Relaxed point defects in Sr6P3N (R-3)

Each is one defect in a periodic cell, named by the atoms that it adds and removes. Nearby atoms may have rearranged, and its site needn't be the most stable one. Unless it was free, the lattice is the bulk crystal's, which may come from another functional.

P in place of one Sr atom (N6P19Sr35, charge +1), loosely relaxed in r2SCAN+rVV10:
60
Lattice="6.2796 -10.8766 0 -6.2796 -10.8766 0 0 0 -13.7143" pbc="T T T"
Sr -1.447 -16.42 -12.794
Sr 2.248 -14.816 -12.826
Sr -0.84 -12.341 -12.832
Sr 4.049 -10.344 -12.405
Sr -5.015 -8.93 -12.439
Sr 0.771 -2 -12.279
P 1.075 -10.159 -11.786
P -3.127 -6.648 -11.747
P 1.955 -4.769 -11.734
N 0.01 -14.45 -11.404
P -3.256 -11.274 -11.29
P 4.27 -13.166 -11.249
P -1.125 -18.794 -10.958
Sr -1.388 -8.893 -10.641
Sr 2.107 -7.545 -10.609
Sr -0.822 -5.143 -10.531
Sr -2.32 -14.085 -10.137
Sr 1.448 -12.632 -10.069
Sr 0.819 -16.62 -9.995
N -0.01 -7.247 -9.156
Sr 4.826 -12.641 -8.264
Sr -4.02 -11.139 -8.295
Sr -0.894 -19.582 -8.133
Sr 0.766 -9.253 -7.652
Sr -2.156 -6.938 -7.7
Sr 1.376 -5.559 -7.708
P -3.092 -13.943 -7.253
P 1.111 -17.492 -7.086
P 2.024 -12.06 -7.099
N 6.264 -10.872 -6.814
P -1.11 -4.29 -6.636
P -2.051 -9.684 -6.505
P 3.073 -7.774 -6.426
Sr -1.371 -16.161 -6.047
Sr 2.161 -14.891 -5.977
Sr -0.79 -12.469 -6.042
Sr 0.865 -2.171 -5.556
Sr 4.058 -10.551 -5.41
Sr -4.897 -9.119 -5.409
N -0.006 -14.499 -4.553
Sr -1.44 -9.068 -3.666
Sr -0.78 -5.149 -3.744
Sr 2.479 -7.568 -3.532
Sr -2.165 -14.127 -3.175
Sr 1.4 -12.92 -3.215
Sr 0.612 -16.657 -3.077
P 1.082 -2.93 -2.658
P 3.765 -10.203 -2.3
P -4.733 -8.677 -2.311
N -0.027 -7.323 -2.311
P 3.085 -15.181 -2.082
P -0.955 -11.509 -2.049
P -2.101 -16.748 -1.918
Sr 4.891 -12.784 -1.455
Sr -3.986 -11.333 -1.439
P -0.482 -20.499 -1.147
Sr 0.954 -9.371 -0.947
Sr -2.332 -6.987 -0.926
Sr 1.39 -5.376 -0.91
N 0.019 -0.074 -0.276

P in place of one Sr atom (N6P19Sr35, charge +3), loosely relaxed in r2SCAN+rVV10:
60
Lattice="6.2796 -10.8766 0 -6.2796 -10.8766 0 0 0 -13.7143" pbc="T T T"
Sr 2.197 -14.91 -12.839
Sr -0.787 -12.379 -12.836
Sr -1.452 -16.396 -12.733
Sr -5.016 -8.963 -12.368
Sr 4.025 -10.396 -12.312
Sr 0.798 -2.072 -12.221
P -3.116 -6.711 -11.818
P 1.075 -10.193 -11.718
P 1.967 -4.777 -11.683
N 0.02 -14.484 -11.393
P -3.242 -11.301 -11.364
P 4.264 -13.24 -11.32
P -1.126 -18.827 -10.965
Sr -1.4 -8.925 -10.615
Sr 2.098 -7.547 -10.608
Sr -0.831 -5.194 -10.56
Sr -2.298 -14.088 -10.109
Sr 1.472 -12.7 -10.057
Sr 0.849 -16.663 -9.982
N -0.013 -7.253 -9.157
Sr 4.847 -12.656 -8.273
Sr -4.04 -11.145 -8.327
Sr -0.927 -19.579 -8.112
Sr 0.806 -9.276 -7.731
Sr -2.131 -6.926 -7.671
Sr 1.362 -5.556 -7.705
P -3.137 -13.927 -7.233
P 1.107 -17.504 -7.059
P 2.062 -12.06 -7.073
N -0.009 -21.728 -6.782
P -2.04 -9.697 -6.559
P -1.093 -4.272 -6.597
P 3.035 -7.787 -6.33
Sr -1.388 -16.135 -6.097
Sr -0.784 -12.479 -6.136
Sr 2.193 -14.898 -5.976
Sr 0.848 -2.13 -5.516
Sr 4.079 -10.55 -5.397
Sr -4.845 -9.138 -5.438
N -0.036 -14.478 -4.564
Sr -0.88 -9.034 -3.926
Sr -0.725 -5.068 -3.725
Sr 2.599 -7.454 -3.435
Sr -2.226 -14.024 -3.261
Sr 0.533 -16.595 -3.157
Sr 1.331 -12.944 -3.24
P 1.025 -2.77 -2.509
N 0.059 -7.268 -2.298
P 1.086 -19.587 -2.211
P 3.046 -15.235 -2.138
P -0.949 -11.361 -2.079
P 3.826 -10.131 -2.119
P -2.077 -16.562 -1.862
P -0.46 -20.761 -1.406
Sr -3.873 -11.298 -1.28
Sr 4.772 -12.937 -1.226
Sr -2.256 -7.015 -0.98
Sr 1.423 -5.287 -0.864
Sr 0.919 -9.283 -0.823
N 6.22 -10.826 -0.171

P in place of one Sr atom (N6P19Sr35, charge -1), loosely relaxed in r2SCAN+rVV10:
60
Lattice="6.2796 -10.8766 0 -6.2796 -10.8766 0 0 0 -13.7143" pbc="T T T"
Sr -1.464 -16.401 -12.757
Sr 2.234 -14.796 -12.819
Sr -0.965 -12.328 -12.825
Sr -5.141 -8.945 -12.614
Sr 3.979 -10.384 -12.544
Sr 0.702 -1.937 -12.317
P 1.915 -4.753 -11.765
P 0.971 -10.184 -11.679
P -3.174 -6.668 -11.721
N -0.058 -14.449 -11.406
P 4.207 -13.188 -11.173
P -3.335 -11.254 -11.237
P -1.188 -18.817 -10.966
Sr 2.04 -7.545 -10.675
Sr -1.479 -8.913 -10.541
Sr -0.844 -5.129 -10.532
Sr -2.375 -14.077 -10.144
Sr 0.775 -16.651 -10.013
Sr 1.402 -12.656 -10.03
N 0.007 -7.212 -9.13
Sr -4.041 -11.161 -8.282
Sr 4.798 -12.623 -8.232
Sr -0.927 -19.601 -8.11
Sr 0.837 -9.272 -7.714
Sr -2.16 -6.909 -7.7
Sr 1.401 -5.593 -7.666
P -3.057 -13.977 -7.251
P 1.088 -17.459 -7.132
P 2.062 -12.039 -7.039
N 6.26 -10.881 -6.818
P -1.98 -9.699 -6.65
P -1.097 -4.301 -6.632
P 3.079 -7.809 -6.304
Sr -1.352 -16.173 -5.952
Sr -0.761 -12.484 -6.019
Sr 2.166 -14.875 -5.927
Sr 0.882 -2.196 -5.601
Sr -4.778 -9.045 -5.43
Sr 4.119 -10.569 -5.254
N 0.027 -14.486 -4.561
Sr -1.22 -9.053 -3.753
Sr -0.809 -5.222 -3.74
Sr 2.548 -7.648 -3.369
Sr -2.109 -14.123 -3.135
Sr 1.381 -12.868 -3.086
Sr 0.747 -16.705 -3.017
P 1.137 -2.985 -2.776
P -3.862 -8.311 -2.713
N 0.167 -7.255 -2.268
P 3.349 -10.428 -2.063
P 3.103 -15.106 -2.025
P -1.063 -11.519 -2.032
P -1.986 -16.738 -1.889
Sr -4.21 -11.107 -1.76
Sr 4.956 -12.828 -1.564
P 5.579 -9.895 -1.369
Sr 1.48 -5.336 -0.958
Sr -2.132 -6.863 -0.883
Sr 0.761 -9.379 -0.833
N 6.179 -11.038 -0.188

P in place of one Sr atom (N6P19Sr35, charge -3), loosely relaxed in r2SCAN+rVV10:
60
Lattice="6.2796 -10.8766 0 -6.2796 -10.8766 0 0 0 -13.7143" pbc="T T T"
N -0.017 -0.028 -13.513
Sr -1.49 -16.081 -12.96
Sr -0.687 -12.341 -12.817
Sr 2.208 -15.068 -12.709
Sr 0.801 -2.117 -12.229
Sr -5.042 -9.394 -11.762
P -1.214 -18.618 -11.719
Sr 4.283 -10.6 -11.735
P 1.21 -10.204 -11.703
P -3.17 -6.949 -11.703
P 2.001 -4.875 -11.704
N -0.01 -14.497 -11.444
P 4.232 -13.542 -11.169
P -3.011 -11.562 -11.208
Sr -0.775 -5.404 -10.767
Sr -1.305 -9.036 -10.522
Sr 2.338 -7.602 -10.431
Sr -2.221 -14.246 -10.059
Sr 1.44 -12.799 -10.039
Sr 0.631 -17.071 -9.948
N -0.02 -7.223 -9.182
P -0.287 -20.928 -8.323
Sr 4.843 -12.755 -8.32
Sr -3.928 -11.3 -8.347
Sr 1.294 -5.405 -7.757
Sr 0.764 -9.162 -7.661
Sr -2.15 -6.779 -7.71
P 1.983 -11.967 -7.22
P 1.236 -17.004 -7.057
P -3.074 -13.953 -7.149
N 0.133 -0.277 -6.93
P -2.046 -9.609 -6.656
P 2.922 -7.508 -6.541
P -1.061 -4.236 -6.413
Sr -0.765 -12.414 -6.059
Sr -1.371 -16.156 -6.026
Sr -5.016 -8.869 -5.965
Sr 2.244 -14.585 -5.881
Sr 4.061 -10.218 -5.915
Sr 0.852 -2.059 -5.419
N -0.018 -14.326 -4.512
Sr -1.554 -9.032 -3.735
Sr 2.288 -7.553 -3.694
Sr -0.869 -5.021 -3.546
Sr 0.766 -16.507 -3.268
Sr -2.174 -14.045 -3.165
Sr 1.345 -12.711 -3.083
P 3.242 -10.29 -2.758
P -4.402 -8.472 -2.815
P 1.063 -2.875 -2.429
N -0.057 -7.221 -2.256
P -2.027 -16.825 -2.108
P 3.02 -15.025 -1.912
P -1.122 -11.426 -1.948
Sr 4.831 -12.473 -1.291
Sr -4.192 -11.097 -1.328
Sr -0.839 -19.625 -1.163
Sr -2.418 -7.049 -0.953
Sr 0.946 -9.348 -0.929
Sr 1.433 -5.45 -0.906

P in place of one Sr atom (N6P19Sr35, charge +2, atomic moments summing to 0.4 μB), loosely relaxed in r2SCAN+rVV10:
60
Lattice="6.2796 -10.8766 0 -6.2796 -10.8766 0 0 0 -13.7143" pbc="T T T"
Sr -1.443 -16.407 -12.757
Sr 2.229 -14.867 -12.834
Sr -0.823 -12.363 -12.828
Sr -5.018 -8.961 -12.384
Sr 4.04 -10.382 -12.348
Sr 0.783 -2.028 -12.25
P -3.115 -6.688 -11.799
P 1.075 -10.185 -11.731
P 1.965 -4.768 -11.71
N 0.015 -14.479 -11.395
P 4.266 -13.213 -11.268
P -3.248 -11.293 -11.305
P -1.129 -18.816 -10.95
Sr -1.394 -8.913 -10.617
Sr 2.098 -7.541 -10.613
Sr -0.819 -5.173 -10.556
Sr -2.308 -14.095 -10.115
Sr 1.459 -12.68 -10.055
Sr 0.841 -16.646 -9.99
N -0.006 -7.246 -9.154
Sr 4.841 -12.649 -8.259
Sr -4.03 -11.145 -8.304
Sr -0.908 -19.581 -8.107
Sr 0.806 -9.271 -7.714
Sr -2.139 -6.932 -7.682
Sr 1.378 -5.561 -7.705
P -3.11 -13.939 -7.236
P 1.115 -17.498 -7.064
P 2.059 -12.058 -7.076
N -0.001 -21.731 -6.78
P -1.095 -4.287 -6.614
P -2.029 -9.695 -6.549
P 3.054 -7.785 -6.357
Sr -1.377 -16.148 -6.067
Sr -0.772 -12.485 -6.107
Sr 2.186 -14.892 -5.965
Sr 0.856 -2.156 -5.537
Sr 4.08 -10.548 -5.381
Sr -4.85 -9.129 -5.41
N -0.018 -14.479 -4.558
Sr -1.054 -9.056 -3.836
Sr -0.739 -5.106 -3.729
Sr 2.561 -7.5 -3.457
Sr -2.195 -14.051 -3.223
Sr 1.355 -12.93 -3.213
Sr 0.559 -16.61 -3.101
P 1.057 -2.843 -2.598
N 0.031 -7.293 -2.306
P 1.217 -19.571 -2.227
P 3.797 -10.159 -2.184
P 3.071 -15.213 -2.115
P -0.96 -11.413 -2.048
P -2.095 -16.616 -1.88
Sr -3.956 -11.302 -1.378
Sr 4.844 -12.846 -1.346
P -0.496 -20.581 -1.242
Sr -2.325 -7.038 -0.98
Sr 0.942 -9.321 -0.859
Sr 1.396 -5.312 -0.884
N 6.261 -10.903 -0.209

P in place of one Sr atom (N6P19Sr35, charge -2, atomic moments summing to 0.5 μB), loosely relaxed in r2SCAN+rVV10:
60
Lattice="6.2796 -10.8766 0 -6.2796 -10.8766 0 0 0 -13.7143" pbc="T T T"
N -0.011 -0.039 -13.625
Sr -1.461 -16.12 -12.944
Sr -0.753 -12.334 -12.798
Sr 2.234 -14.993 -12.699
Sr 0.81 -2.098 -12.285
Sr 4.217 -10.607 -11.967
Sr -4.976 -9.32 -12.021
P -1.184 -18.678 -11.692
P 1.174 -10.204 -11.715
P -3.144 -6.877 -11.706
P 2.016 -4.865 -11.724
N -0.016 -14.486 -11.425
P -3.072 -11.502 -11.153
P 4.267 -13.469 -11.127
Sr -0.756 -5.353 -10.734
Sr -1.301 -8.983 -10.552
Sr 2.337 -7.61 -10.463
Sr -2.249 -14.221 -10.061
Sr 0.656 -17.025 -9.988
Sr 1.422 -12.765 -10.037
N -0.002 -7.211 -9.181
Sr 4.743 -12.767 -8.269
Sr -3.847 -11.235 -8.289
P -0.282 -20.963 -8.166
Sr 0.773 -9.184 -7.693
Sr -2.149 -6.785 -7.732
Sr 1.319 -5.44 -7.745
P 1.958 -11.997 -7.187
P 1.218 -17.077 -7.078
P -3.086 -13.941 -7.145
N 0.102 -0.21 -6.811
P -2.013 -9.584 -6.608
P 2.97 -7.57 -6.553
P -1.065 -4.249 -6.441
Sr -1.368 -16.174 -6.029
Sr -0.778 -12.413 -6.018
Sr 2.216 -14.643 -5.879
Sr 3.97 -10.289 -5.763
Sr -4.924 -8.847 -5.812
Sr 0.864 -2.136 -5.418
N -0.014 -14.351 -4.509
Sr -1.511 -9.029 -3.695
Sr 2.27 -7.537 -3.699
Sr -0.891 -5.055 -3.569
Sr 0.757 -16.49 -3.222
Sr -2.168 -14.08 -3.154
Sr 1.337 -12.735 -3.061
P -4.377 -8.449 -2.764
P 3.212 -10.293 -2.729
P 1.068 -2.917 -2.487
N -0.058 -7.228 -2.267
P -2.036 -16.847 -2.098
P 3.035 -15.017 -1.907
P -1.134 -11.453 -1.944
Sr 4.855 -12.502 -1.386
Sr -4.198 -11.137 -1.428
Sr -0.848 -19.617 -1.246
Sr 0.918 -9.353 -0.925
Sr -2.397 -6.998 -0.937
Sr 1.432 -5.458 -0.914

Sr in place of one N atom (N5P18Sr37, charge +1), relaxed in r2SCAN+rVV10:
60
Lattice="6.2796 -10.8766 0 -6.2796 -10.8766 0 0 0 -13.7143" pbc="T T T"
Sr -1.569 -16.085 -12.84
Sr 2.171 -15.06 -12.824
Sr -0.576 -12.348 -12.836
Sr 4.127 -10.539 -11.669
P 1.202 -10.157 -11.721
Sr -4.906 -9.185 -11.662
P -3.117 -6.834 -11.72
P 1.915 -4.763 -11.717
Sr 0.777 -2.039 -11.67
N 0.004 -14.503 -11.438
P -1.172 -18.581 -11.281
P -2.951 -11.459 -11.292
P 4.117 -13.473 -11.235
Sr -1.283 -8.977 -10.64
Sr 2.135 -7.505 -10.633
Sr -0.852 -5.281 -10.628
Sr 0.85 -16.59 -10.083
Sr -2.231 -14.192 -10.088
Sr 1.385 -12.721 -10.07
N -0.004 -7.255 -9.21
Sr -0.883 -19.502 -8.299
Sr 4.794 -12.742 -8.26
Sr -3.888 -11.239 -8.293
Sr 0.797 -9.264 -7.776
Sr -2.15 -6.938 -7.776
Sr 1.345 -5.549 -7.781
P 1.074 -17.401 -7.225
P -3.056 -13.984 -7.233
P 1.976 -12.113 -7.213
P -1.95 -9.67 -6.591
P 3.066 -7.721 -6.601
P -1.121 -4.362 -6.595
Sr -1.387 -16.182 -6.034
Sr 2.151 -14.86 -6.035
Sr -0.771 -12.462 -6.037
N -0.008 -0.016 -5.951
Sr 3.806 -10.466 -5.562
Sr -4.708 -8.94 -5.573
Sr 0.895 -2.353 -5.555
N -0.003 -14.501 -4.547
Sr -1.453 -9.071 -3.664
Sr 2.297 -7.587 -3.669
Sr -0.853 -5.092 -3.663
Sr -6.276 -10.88 -3.376
Sr 0.716 -16.577 -3.168
Sr -2.155 -14.083 -3.156
Sr 1.443 -12.842 -3.167
P 3.409 -10.378 -2.484
P -4.418 -8.633 -2.492
P 1.007 -2.736 -2.473
N -0.005 -7.253 -2.322
P -2.096 -16.832 -2.001
P 3.062 -15.155 -1.996
P -0.965 -11.525 -2
Sr -0.934 -19.367 -0.928
Sr 4.677 -12.876 -0.937
Sr -3.745 -11.255 -0.929
Sr 0.981 -9.381 -0.922
Sr -2.341 -7.037 -0.918
Sr 1.355 -5.34 -0.918

Sr in place of one N atom (N5P18Sr37, charge +3), relaxed in r2SCAN+rVV10:
60
Lattice="6.2796 -10.8766 0 -6.2796 -10.8766 0 0 0 -13.7143" pbc="T T T"
Sr 3.876 -10.578 -12.958
Sr -1.415 -16.451 -12.867
Sr -0.849 -12.394 -12.864
Sr 2.323 -14.847 -12.837
Sr -4.878 -9.114 -12.175
Sr 0.777 -2.115 -12.234
P 1.963 -4.818 -11.875
P 1.156 -10.274 -11.655
P -3.131 -6.718 -11.726
N -0.037 -14.63 -11.492
P -3.188 -11.408 -11.252
P -1.231 -19.074 -11.112
P 4.232 -13.084 -11.106
Sr 2.039 -7.474 -10.722
Sr -1.36 -8.973 -10.563
Sr -0.822 -5.205 -10.608
Sr -2.351 -14.217 -10.191
Sr 0.78 -16.718 -10.095
Sr 1.237 -12.942 -10.068
Sr 3.465 -10.46 -9.681
N 0.001 -7.22 -9.209
Sr -3.935 -11.243 -8.324
Sr 5.088 -12.897 -8.17
Sr -0.576 -19.453 -8.118
Sr -2.141 -6.887 -7.723
Sr 1.438 -5.583 -7.732
Sr 0.722 -9.189 -7.649
P 2.14 -11.993 -7.358
P -3.022 -14 -7.295
P 1.196 -17.335 -7.126
N -6.239 -10.883 -6.947
P 3.2 -7.848 -6.665
P -1.995 -9.698 -6.628
P -0.997 -4.376 -6.515
Sr 2.247 -14.731 -6.078
Sr -0.696 -12.476 -6.143
Sr -1.323 -16.164 -6.02
Sr 4.072 -10.558 -5.545
Sr -4.729 -9.065 -5.525
Sr 1.021 -2.181 -5.535
N 0.104 -14.425 -4.638
Sr -1.336 -9.072 -3.736
Sr 2.349 -7.603 -3.722
Sr -0.79 -5.175 -3.687
Sr 0.923 -16.503 -3.286
Sr -2.004 -14.134 -3.162
Sr 1.412 -12.798 -3.118
P -4.141 -8.45 -2.675
P 1.26 -2.947 -2.691
P 3.256 -10.356 -2.521
N 0.089 -7.278 -2.349
P -1.895 -16.907 -2.102
P 3.172 -15.049 -1.995
P -0.995 -11.52 -1.992
Sr 4.993 -12.742 -1.88
Sr -0.664 -19.569 -1.824
Sr -3.908 -11.218 -1.592
Sr 1.53 -5.419 -1.044
Sr 0.817 -9.341 -0.941
Sr -2.244 -6.92 -0.929

Sr in place of one N atom (N5P18Sr37, charge +5), relaxed in r2SCAN+rVV10:
60
Lattice="6.2796 -10.8766 0 -6.2796 -10.8766 0 0 0 -13.7143" pbc="T T T"
Sr -1.373 -16.353 -12.86
Sr 2.286 -14.772 -12.859
Sr -0.91 -12.39 -12.859
Sr 3.517 -10.484 -12.752
Sr -4.554 -8.685 -12.755
Sr 1.039 -2.598 -12.75
P 0.861 -10.231 -11.706
P -3.006 -6.512 -11.713
P 2.15 -5.024 -11.711
P -0.986 -19.15 -11.504
P 4.514 -13.039 -11.489
P -3.529 -11.329 -11.494
N -0.002 -14.507 -11.419
Sr 6.276 -10.879 -10.456
Sr -1.468 -8.874 -10.503
Sr 2.142 -7.718 -10.507
Sr -0.67 -5.169 -10.512
Sr 0.842 -16.676 -10.085
Sr -2.3 -14.151 -10.078
Sr 1.452 -12.692 -10.078
N 0.002 -7.25 -9.174
Sr -0.897 -19.46 -8.167
Sr 4.74 -12.807 -8.167
Sr -3.844 -11.248 -8.171
Sr 0.745 -9.293 -7.672
Sr -2.141 -6.879 -7.674
Sr 1.395 -5.583 -7.671
P 1.098 -17.451 -7.184
P -3.105 -13.979 -7.176
P 2.005 -12.075 -7.175
N -0.003 -0.003 -7.161
P -2.029 -9.653 -6.536
P 3.09 -7.81 -6.536
P -1.066 -4.302 -6.536
Sr -1.374 -16.192 -6.021
Sr 2.145 -14.85 -6.025
Sr -0.775 -12.471 -6.022
Sr 3.971 -10.559 -5.502
Sr -4.848 -9.031 -5.507
Sr 0.873 -2.161 -5.508
N 0 -14.504 -4.59
Sr -1.472 -9.001 -3.695
Sr 2.252 -7.661 -3.693
Sr -0.773 -5.097 -3.693
Sr 0.778 -16.528 -3.221
Sr -2.145 -14.165 -3.227
Sr 1.365 -12.812 -3.227
P 3.228 -10.39 -2.356
P -4.328 -8.474 -2.373
P 1.105 -2.89 -2.366
N 0 -7.252 -2.334
P -2.029 -16.879 -2.097
P 3.069 -15.067 -2.098
P -1.048 -11.557 -2.095
Sr -0.906 -19.453 -1.55
Sr 4.751 -12.821 -1.555
Sr -3.842 -11.236 -1.568
Sr -2.178 -6.75 -0.955
Sr 1.52 -5.61 -0.954
Sr 0.653 -9.388 -0.949

Sr in place of one N atom (N5P18Sr37, charge +2, atomic moments summing to 0.2 μB), loosely relaxed in r2SCAN+rVV10:
60
Lattice="6.2796 -10.8766 0 -6.2796 -10.8766 0 0 0 -13.7143" pbc="T T T"
Sr -1.549 -16.115 -12.822
Sr 2.183 -15.029 -12.813
Sr -0.62 -12.349 -12.821
Sr 0.797 -2.078 -11.752
Sr 4.09 -10.537 -11.716
P 1.18 -10.168 -11.73
Sr -4.888 -9.146 -11.729
P -3.115 -6.813 -11.724
P 1.933 -4.775 -11.721
N 0.003 -14.5 -11.436
P -1.161 -18.624 -11.234
P 4.155 -13.443 -11.202
P -2.999 -11.442 -11.238
Sr -1.288 -8.967 -10.634
Sr 2.123 -7.513 -10.639
Sr -0.842 -5.283 -10.627
Sr 0.856 -16.585 -10.079
Sr -2.232 -14.196 -10.081
Sr 1.382 -12.717 -10.068
N -0.001 -7.255 -9.211
Sr -0.901 -19.479 -8.258
Sr -3.87 -11.236 -8.254
Sr 4.78 -12.777 -8.229
Sr 0.797 -9.268 -7.78
Sr -2.147 -6.935 -7.778
Sr 1.351 -5.551 -7.786
P 1.072 -17.415 -7.232
P -3.061 -13.975 -7.233
P 1.989 -12.114 -7.217
P -1.948 -9.67 -6.59
P 3.062 -7.722 -6.589
P -1.118 -4.367 -6.585
Sr -1.388 -16.177 -6.029
Sr 2.146 -14.87 -6.033
Sr -0.76 -12.466 -6.032
N -0.002 -0.013 -6.003
Sr 3.803 -10.467 -5.558
Sr -4.699 -8.934 -5.566
Sr 0.897 -2.354 -5.552
N -0.001 -14.504 -4.547
Sr -1.453 -9.075 -3.66
Sr 2.302 -7.586 -3.66
Sr -0.857 -5.087 -3.654
Sr -6.277 -10.877 -3.414
Sr 0.712 -16.576 -3.156
Sr -2.153 -14.083 -3.154
Sr 1.444 -12.846 -3.166
P 3.415 -10.381 -2.485
P -4.426 -8.638 -2.483
P 1.006 -2.723 -2.463
N -0.001 -7.254 -2.325
P -2.094 -16.826 -1.988
P 3.058 -15.154 -1.987
P -0.963 -11.53 -1.995
Sr -0.943 -19.372 -0.954
Sr 4.674 -12.87 -0.966
Sr -3.745 -11.249 -0.959
Sr 0.971 -9.385 -0.93
Sr -2.336 -7.027 -0.925
Sr 1.358 -5.346 -0.924

Sr in place of one N atom (N5P18Sr37, charge +4, atomic moments summing to 0.2 μB), relaxed in r2SCAN+rVV10:
60
Lattice="6.2796 -10.8766 0 -6.2796 -10.8766 0 0 0 -13.7143" pbc="T T T"
Sr -1.427 -16.422 -12.881
Sr 2.315 -14.86 -12.856
Sr -0.821 -12.395 -12.875
Sr 3.804 -10.574 -12.938
Sr 0.805 -2.179 -12.283
Sr -4.82 -9.044 -12.246
P 1.98 -4.834 -11.859
P -3.115 -6.697 -11.714
P 1.145 -10.274 -11.636
N -0.033 -14.627 -11.495
P -3.222 -11.391 -11.336
P -1.209 -19.112 -11.21
P 4.264 -13.063 -11.171
Sr 2.054 -7.478 -10.691
Sr -0.81 -5.204 -10.588
Sr -1.363 -8.966 -10.548
Sr -2.348 -14.192 -10.194
Sr 0.772 -16.724 -10.102
Sr 1.268 -12.954 -10.078
Sr 3.481 -10.46 -9.668
N 0.003 -7.222 -9.204
Sr -3.942 -11.23 -8.339
Sr -0.546 -19.469 -8.151
Sr -1.16 -2.023 -8.185
Sr -2.133 -6.89 -7.705
Sr 1.439 -5.582 -7.723
Sr 0.72 -9.196 -7.642
P 2.16 -12.002 -7.368
P -3.038 -13.986 -7.294
P 1.2 -17.352 -7.126
N -6.228 -10.883 -6.948
P 3.221 -7.862 -6.7
P -2.007 -9.701 -6.613
P -0.988 -4.363 -6.505
Sr -0.689 -12.478 -6.163
Sr 2.251 -14.74 -6.083
Sr -1.323 -16.166 -6.043
Sr 4.093 -10.565 -5.544
Sr -4.751 -9.078 -5.488
Sr 1.019 -2.157 -5.502
N 0.098 -14.429 -4.652
Sr -1.377 -9.064 -3.724
Sr 2.345 -7.629 -3.742
Sr -0.771 -5.158 -3.681
Sr 0.901 -16.518 -3.315
Sr -2.02 -14.12 -3.202
Sr 1.415 -12.805 -3.153
P -4.206 -8.493 -2.569
P 1.231 -2.887 -2.598
P 3.287 -10.371 -2.472
N 0.08 -7.28 -2.356
P -1.928 -16.884 -2.132
P 3.149 -15.075 -2.026
P -0.974 -11.52 -2.014
Sr 4.927 -12.788 -1.791
Sr -0.731 -19.503 -1.724
Sr -3.838 -11.234 -1.518
Sr 1.529 -5.43 -1.038
Sr 0.807 -9.335 -0.941
Sr -2.237 -6.909 -0.927

Sr in place of one P atom (N6P17Sr37, charge +1, atomic moments summing to 0.4 μB), relaxed in r2SCAN+rVV10:
60
Lattice="6.2796 -10.8766 0 -6.2796 -10.8766 0 0 0 -13.7143" pbc="T T T"
N 6.187 -10.897 -13.54
Sr 2.195 -14.987 -12.904
Sr -0.492 -12.295 -12.645
Sr -1.22 -16.76 -12.507
Sr 4.126 -10.63 -12.061
Sr -5.018 -9.331 -11.984
Sr 0.631 -2.05 -12.039
P -3.201 -6.869 -11.78
P 2.066 -4.87 -11.744
N -0.073 -14.659 -11.612
P 1.186 -10.114 -11.583
P -3.056 -11.587 -11.297
P 4.102 -13.525 -11.08
Sr -0.82 -5.367 -10.631
Sr -1.389 -9.012 -10.489
Sr 2.139 -7.554 -10.427
Sr -2.193 -14.253 -10.02
Sr 1.18 -16.351 -9.868
Sr 1.482 -12.661 -9.895
N 0.026 -7.274 -9.128
Sr -0.744 -19.715 -8.169
Sr 4.954 -12.725 -8.2
Sr -3.995 -11.287 -8.23
Sr 0.916 -9.312 -7.637
Sr 1.379 -5.528 -7.613
Sr -1.994 -7.003 -7.51
P 1.303 -17.651 -7.207
P 2.218 -12.032 -7.103
P -3.227 -13.975 -7.031
N -6.213 -10.911 -6.71
P -1.866 -9.831 -6.563
Sr -1.171 -16.2 -6.474
P 3.198 -7.73 -6.522
Sr -0.633 -12.63 -6.38
P -1.049 -4.336 -6.436
Sr 2.233 -14.901 -6.062
Sr -4.716 -9.172 -5.49
Sr 4.086 -10.504 -5.402
Sr 0.774 -2.131 -5.33
N 0 -14.604 -4.746
Sr -2.262 -14.274 -3.72
Sr -1.421 -9.319 -3.618
Sr 2.324 -7.615 -3.614
Sr -0.844 -5.19 -3.592
Sr 0.661 -16.589 -3.198
Sr 1.288 -12.906 -3.211
P -4.353 -8.548 -2.634
P 3.106 -10.427 -2.549
N -0.038 -7.447 -2.26
P 1.163 -3.07 -2.3
P 3.061 -15.112 -2.065
P -2.07 -16.818 -1.761
P -1.212 -11.873 -1.839
Sr -0.854 -19.793 -1.394
Sr 4.855 -12.652 -1.324
Sr -4.212 -11.154 -1.28
Sr -2.433 -7.051 -0.971
Sr 0.806 -9.55 -0.876
Sr 1.238 -5.769 -0.789
Sr -2.747 -14.193 -0.338

Sr in place of one P atom (N6P17Sr37, charge +3), loosely relaxed in r2SCAN+rVV10:
60
Lattice="6.2796 -10.8766 0 -6.2796 -10.8766 0 0 0 -13.7143" pbc="T T T"
N 6.205 -10.858 -13.63
Sr 2.268 -14.918 -12.89
Sr -0.609 -12.25 -12.588
Sr -1.15 -16.727 -12.415
Sr 4.092 -10.61 -12.245
Sr -4.961 -9.29 -12.153
Sr 0.648 -2.05 -12.15
P -3.165 -6.812 -11.802
P 2.132 -4.883 -11.728
P 1.154 -10.093 -11.633
N -0.016 -14.616 -11.414
P -3.151 -11.545 -11.196
P 4.18 -13.433 -11.091
Sr -0.767 -5.331 -10.601
Sr -1.413 -8.971 -10.47
Sr 2.144 -7.586 -10.415
Sr -2.239 -14.233 -9.998
Sr 1.516 -12.604 -9.992
Sr 1.316 -16.325 -9.877
N 0.045 -7.274 -9.12
Sr -0.732 -19.675 -8.205
Sr 4.929 -12.78 -8.193
Sr -3.933 -11.305 -8.191
Sr 0.879 -9.347 -7.632
Sr 1.409 -5.563 -7.591
Sr -1.971 -6.982 -7.493
P 1.279 -17.544 -7.217
P 2.117 -12.174 -7.153
P -3.084 -14.028 -7.031
N -6.219 -10.921 -6.841
P -1.902 -9.801 -6.522
P 3.207 -7.806 -6.525
P -1.005 -4.321 -6.421
Sr -1.181 -16.281 -6.251
Sr -0.644 -12.563 -6.13
Sr 2.28 -14.922 -5.867
Sr 4.031 -10.598 -5.458
Sr -4.765 -9.116 -5.514
Sr 0.843 -2.139 -5.372
N 0.015 -14.623 -4.613
Sr -2.261 -14.321 -3.642
Sr -1.437 -9.299 -3.601
Sr 2.318 -7.65 -3.607
Sr -0.798 -5.214 -3.588
Sr 0.685 -16.589 -3.064
Sr 1.282 -12.927 -3.082
P -4.332 -8.525 -2.651
P 3.106 -10.449 -2.565
N -0.022 -7.464 -2.253
P 1.176 -3.111 -2.31
P 3.104 -15.118 -2.052
P -1.242 -11.898 -1.809
P -2.045 -16.876 -1.671
Sr -0.832 -19.808 -1.524
Sr 4.873 -12.679 -1.438
Sr -4.219 -11.173 -1.417
Sr -2.391 -7.039 -0.975
Sr 0.77 -9.582 -0.903
Sr 1.242 -5.822 -0.756
Sr -2.785 -14.233 -0.366
